Relaxed crystal structures

CuIn2Se3Cl (Cm), relaxed in HSE06+D3:
{"group": "Cm", "cell": {"a": 13.153, "b": 4.066, "c": 6.915, "beta": 100.4}, "sites": [["Cu", "2a", 0, 0, 0], ["In", "2a", 0.2498, 0, 0.7456], ["In", "2a", 0.4883, 0, 0.4737], ["Se", "2a", 0.4472, 0, 0.8252], ["Se", "2a", 0.6905, 0, 0.5197], ["Se", "2a", 0.914, 0, 0.275], ["Cl", "2a", 0.1833, 0, 0.0474]]}

In2GaAsSe3 (P3m1), relaxed in HSE06+D3:
{"group": "P3m1", "cell": {"a": 3.992, "c": 12.71}, "sites": [["Se", "1a", 0, 0, 0], ["In", "1b", "1/3", "2/3", 0.1056], ["Se", "1c", "2/3", "1/3", 0.2319], ["Ga", "1c", "2/3", "1/3", 0.4171], ["As", "1a", 0, 0, 0.4806], ["In", "1a", 0, 0, 0.6832], ["Se", "1b", "1/3", "2/3", 0.7772]]}

In2GaAsS3 (P3m1), relaxed in HSE06+D3:
{"group": "P3m1", "cell": {"a": 3.898, "c": 12.136}, "sites": [["S", "1a", 0, 0, 0], ["In", "1b", "1/3", "2/3", 0.0995], ["S", "1c", "2/3", "1/3", 0.2247], ["Ga", "1c", "2/3", "1/3", 0.4081], ["As", "1a", 0, 0, 0.4785], ["In", "1a", 0, 0, 0.6904], ["S", "1b", "1/3", "2/3", 0.7758]]}

NaIn2GaSe3 (Pnnm), relaxed in HSE06+D3:
{"group": "Pnnm", "cell": {"a": 14.447, "b": 11.99, "c": 3.912}, "sites": [["In", "4g", 0.7151, 0.3453, 0], ["In", "4g", 0.8226, 0.5355, 0], ["Ga", "4g", 0.9712, 0.6545, 0], ["Na", "4g", 0.4231, 0.3847, 0], ["Se", "4g", 0.9153, 0.8552, 0], ["Se", "4g", 0.7758, 0.1416, 0], ["Se", "4g", 0.4277, 0.1467, 0]]}

In2GaSiSe3 (P-3m1), relaxed in HSE06+D3:
{"group": "P-3m1", "cell": {"a": 3.884, "c": 27.356}, "sites": [["Si", "2d", "1/3", "2/3", 0.0133], ["Ga", "2d", "1/3", "2/3", 0.1004], ["Se", "2c", 0, 0, 0.1395], ["Se", "2d", "1/3", "2/3", 0.2485], ["In", "2d", "2/3", "1/3", 0.2966], ["In", "2d", "2/3", "1/3", 0.3974], ["Se", "2d", "1/3", "2/3", 0.4457]]}

In2GaSiS3 (P-3m1), relaxed in HSE06+D3:
{"group": "P-3m1", "cell": {"a": 3.764, "c": 26.503}, "sites": [["Si", "2d", "1/3", "2/3", 0.0148], ["Ga", "2d", "1/3", "2/3", 0.1047], ["S", "2c", 0, 0, 0.1406], ["S", "2d", "1/3", "2/3", 0.2502], ["In", "2d", "2/3", "1/3", 0.2956], ["In", "2d", "2/3", "1/3", 0.4], ["S", "2d", "1/3", "2/3", 0.4454]]}

In2GaGeS3 (P-3m1), relaxed in HSE06+D3:
{"group": "P-3m1", "cell": {"a": 3.796, "c": 26.529}, "sites": [["Ge", "2d", "1/3", "2/3", 0.0167], ["Ga", "2d", "1/3", "2/3", 0.1077], ["S", "2c", 0, 0, 0.1429], ["S", "2d", "1/3", "2/3", 0.252], ["In", "2d", "2/3", "1/3", 0.2966], ["In", "2d", "2/3", "1/3", 0.4009], ["S", "2d", "1/3", "2/3", 0.4456]]}

HgIn2GaS3 (P-3m1), relaxed in HSE06+D3:
{"group": "P-3m1", "cell": {"a": 3.732, "c": 28.905}, "sites": [["Ga", "2c", 0, 0, 0.0421], ["S", "2d", "1/3", "2/3", 0.0759], ["S", "2d", "2/3", "1/3", 0.1758], ["In", "2d", "1/3", "2/3", 0.2184], ["Hg", "2d", "1/3", "2/3", 0.313], ["In", "2d", "1/3", "2/3", 0.4076], ["S", "2d", "2/3", "1/3", 0.4501]]}

In2GaSiS3 (P-3m1), relaxed in HSE06+D3:
{"group": "P-3m1", "cell": {"a": 3.764, "c": 53.002}, "sites": [["S", "2d", "1/3", "2/3", 0.0281], ["Ga", "2d", "2/3", "1/3", 0.0461], ["Si", "2d", "2/3", "1/3", 0.0911], ["Si", "2c", 0, 0, 0.1058], ["Ga", "2c", 0, 0, 0.1508], ["S", "2d", "1/3", "2/3", 0.1687], ["S", "2c", 0, 0, 0.2236], ["In", "2d", "2/3", "1/3", 0.2463], ["In", "2d", "2/3", "1/3", 0.2985], ["S", "2c", 0, 0, 0.3212], ["S", "2d", "2/3", "1/3", 0.3751], ["In", "2d", "1/3", "2/3", 0.3978], ["In", "2d", "1/3", "2/3", 0.45], ["S", "2d", "2/3", "1/3", 0.4727]]}

In2GaSiS3 (P-3m1), relaxed in HSE06+D3:
{"group": "P-3m1", "cell": {"a": 3.764, "c": 79.477}, "sites": [["Si", "2d", "1/3", "2/3", 0.0049], ["Ga", "2d", "1/3", "2/3", 0.0349], ["S", "2c", 0, 0, 0.0469], ["S", "2d", "1/3", "2/3", 0.0838], ["Ga", "2d", "2/3", "1/3", 0.0958], ["Si", "2d", "2/3", "1/3", 0.1258], ["Si", "2c", 0, 0, 0.1356], ["Ga", "2c", 0, 0, 0.1656], ["S", "2d", "1/3", "2/3", 0.1776], ["S", "2c", 0, 0, 0.2141], ["In", "2d", "2/3", "1/3", 0.2293], ["In", "2d", "2/3", "1/3", 0.2641], ["S", "2c", 0, 0, 0.2792], ["S", "2d", "2/3", "1/3", 0.3152], ["In", "2d", "1/3", "2/3", 0.3303], ["In", "2d", "1/3", "2/3", 0.3651], ["S", "2d", "2/3", "1/3", 0.3803], ["S", "2d", "1/3", "2/3", 0.4167], ["In", "2d", "2/3", "1/3", 0.4318], ["In", "2d", "2/3", "1/3", 0.4666], ["S", "2d", "1/3", "2/3", 0.4818]]}
